Relaxed surfaces of NiO (Fm-3m)

Miller indices refer to the conventional cell with roughly a = 4.2 Å. A slab's termination, or an adsorbate's site, needn't be the most stable one. Unless it was free, the lattice is the bulk crystal's, which may come from another functional.

A (100) slab (8 Ni and 8 O atoms), relaxed in RPBE:
16
Lattice="3.004 0 0 0 5.9866 0 0 0 20.3411" pbc="T T F"
Ni 1.502 1.471 7.03
O 0 2.971 7.036
Ni 1.502 4.465 7.03
O 0 5.965 7.036
O 1.502 1.497 9.125
Ni 0 2.991 9.099
O 1.502 4.491 9.125
Ni 0 5.985 9.099
O 0 0.01 11.216
Ni 1.502 1.509 11.242
O 0 3.003 11.216
Ni 1.502 4.503 11.242
Ni 0 0.036 13.311
O 1.502 1.53 13.305
Ni 0 3.029 13.311
O 1.502 4.523 13.305

A (100) slab with O added as an adsorbate (16 Ni and 17 O atoms), relaxed in RPBE with the first 16 atoms held:
33
Lattice="-6.0081 0 0 -3.004 -5.9866 0 0 0 20.3411" pbc="T T F"
Ni -7.51 -4.515 5.78
Ni -4.506 -4.515 5.78
O -6.008 -3.015 5.786
O -3.004 -3.015 5.786
Ni -4.506 -1.522 5.78
Ni -1.502 -1.522 5.78
O -6.008 -0.022 5.786
O -3.004 -0.022 5.786
Ni -6.008 -2.995 7.849
Ni -3.004 -2.995 7.849
Ni -6.008 -0.002 7.849
Ni -3.004 -0.002 7.849
O -7.51 -4.489 7.875
O -4.506 -4.489 7.875
O -4.506 -1.496 7.875
O -1.502 -1.496 7.875
O -6.009 -5.983 9.847
O -3.005 -5.983 9.874
O -6.006 -2.993 9.888
O -3.001 -2.986 9.889
Ni -7.512 -4.527 10
Ni -4.508 -4.523 10.009
Ni -4.504 -1.464 10
Ni -1.5 -1.449 10.024
O -4.498 -4.253 12.046
O -7.525 -4.206 12.025
O -4.522 -1.739 12.025
Ni -6.015 -2.974 12.092
Ni -3.014 -2.975 12.096
O -1.493 -1.701 12.06
Ni -7.446 -5.962 12.549
Ni -4.8 -5.963 12.785
O -6.237 -5.959 13.834

A (100) slab with O added as an adsorbate (16 Ni and 17 O atoms, net moment 2 μB), relaxed in RPBE with the first 16 atoms held:
33
Lattice="-6.0081 0 0 -3.004 -5.9866 0 0 0 20.3411" pbc="T T F"
Ni -7.51 -4.515 5.78
Ni -4.506 -4.515 5.78
O -6.008 -3.015 5.786
O -3.004 -3.015 5.786
Ni -4.506 -1.522 5.78
Ni -1.502 -1.522 5.78
O -6.008 -0.022 5.786
O -3.004 -0.022 5.786
Ni -6.008 -2.995 7.849
Ni -3.004 -2.995 7.849
Ni -6.008 -0.002 7.849
Ni -3.004 -0.002 7.849
O -7.51 -4.489 7.875
O -4.506 -4.489 7.875
O -4.506 -1.496 7.875
O -1.502 -1.496 7.875
O -3.004 -2.987 9.947
O -6.007 -5.978 9.962
O -3.004 -5.97 9.955
Ni -7.525 -4.49 9.975
Ni -4.491 -4.49 9.976
O -6.008 -2.99 9.96
Ni -4.524 -1.465 9.991
Ni -1.484 -1.465 9.991
Ni -6.004 -5.96 12.047
O -7.503 -4.447 12.011
O -4.51 -4.443 12.01
Ni -6.007 -2.974 12.047
Ni -3.003 -2.958 12.037
O -4.479 -1.506 12.016
O -1.531 -1.513 12.015
Ni -2.995 -5.934 12.479
O -6.02 -0.039 14.168

A (100) slab (16 Ni and 16 O atoms), relaxed in RPBE with the first 16 atoms held:
32
Lattice="-6.0081 0 0 -3.004 -5.9866 0 0 0 20.3411" pbc="T T F"
Ni -7.51 -4.515 5.78
Ni -4.506 -4.515 5.78
O -6.008 -3.015 5.786
O -3.004 -3.015 5.786
Ni -4.506 -1.522 5.78
Ni -1.502 -1.522 5.78
O -6.008 -0.022 5.786
O -3.004 -0.022 5.786
Ni -6.008 -2.995 7.849
Ni -3.004 -2.995 7.849
Ni -6.008 -0.002 7.849
Ni -3.004 -0.002 7.849
O -7.51 -4.489 7.875
O -4.506 -4.489 7.875
O -4.506 -1.496 7.875
O -1.502 -1.496 7.875
O -6.008 -5.983 9.839
O -3.004 -5.98 9.861
O -6.007 -2.976 9.932
O -3.006 -2.996 9.934
Ni -7.509 -4.517 9.995
Ni -4.508 -4.521 9.998
Ni -4.504 -1.454 10.008
Ni -1.506 -1.46 10.011
O -7.473 -4.259 12.074
O -4.544 -4.263 12.076
Ni -6.008 -2.955 12.101
Ni -3.004 -3.022 12.101
O -1.544 -1.729 12.142
O -4.464 -1.735 12.155
Ni -7.277 -5.976 12.534
Ni -4.745 -5.974 12.556

A (100) slab with Cl added as an adsorbate (1 Cl, 16 Ni and 16 O atoms, net moment 1 μB), relaxed in RPBE with the first 16 atoms held:
33
Lattice="-6.0081 0 0 -3.004 -5.9866 0 0 0 20.3411" pbc="T T F"
Ni -7.51 -4.515 5.78
Ni -4.506 -4.515 5.78
O -6.008 -3.015 5.786
O -3.004 -3.015 5.786
Ni -4.506 -1.522 5.78
Ni -1.502 -1.522 5.78
O -6.008 -0.022 5.786
O -3.004 -0.022 5.786
Ni -6.008 -2.995 7.849
Ni -3.004 -2.995 7.849
Ni -6.008 -0.002 7.849
Ni -3.004 -0.002 7.849
O -7.51 -4.489 7.875
O -4.506 -4.489 7.875
O -4.506 -1.496 7.875
O -1.502 -1.496 7.875
O -6.008 -5.98 9.897
O -6.008 -2.986 9.856
O -3.004 -2.986 9.872
O -6.008 -0.005 9.896
Ni -7.508 -4.439 10.011
Ni -4.508 -4.439 10.011
Ni -4.508 -1.528 9.992
Ni -1.501 -1.528 9.992
O -4.493 -1.272 12.028
O -1.516 -1.272 12.028
Ni -6.008 -5.978 12.068
Ni -3.004 -5.982 12.064
O -7.523 -4.711 12.051
O -4.494 -4.711 12.051
Ni -4.492 -2.976 12.756
Ni -1.517 -2.976 12.756
Cl -6.009 -2.962 14.467

A (100) slab with Cl added as an adsorbate (1 Cl, 16 Ni and 16 O atoms, net moment 0.9 μB), relaxed in RPBE with the first 16 atoms held:
33
Lattice="-6.0081 0 0 -3.004 -5.9866 0 0 0 20.3411" pbc="T T F"
Ni -7.51 -4.515 5.78
Ni -4.506 -4.515 5.78
O -6.008 -3.015 5.786
O -3.004 -3.015 5.786
Ni -4.506 -1.522 5.78
Ni -1.502 -1.522 5.78
O -6.008 -0.022 5.786
O -3.004 -0.022 5.786
Ni -6.008 -2.995 7.849
Ni -3.004 -2.995 7.849
Ni -6.008 -0.002 7.849
Ni -3.004 -0.002 7.849
O -7.51 -4.489 7.875
O -4.506 -4.489 7.875
O -4.506 -1.496 7.875
O -1.502 -1.496 7.875
O -6.008 -5.973 9.949
O -3.004 -5.976 9.945
Ni -7.508 -4.48 9.979
Ni -4.508 -4.48 9.979
O -6.008 -2.988 9.957
Ni -4.506 -1.489 9.98
Ni -1.502 -1.489 9.98
O -3.004 -2.989 10.068
O -7.489 -4.489 11.984
O -4.529 -4.489 11.985
O -4.529 -1.446 11.989
O -1.478 -1.445 11.989
Ni -3.005 -5.929 12.063
Ni -6.008 -2.962 12.071
Ni -3.004 -0.009 12.081
Ni -3.004 -2.975 12.187
Cl -3.002 -2.992 14.367
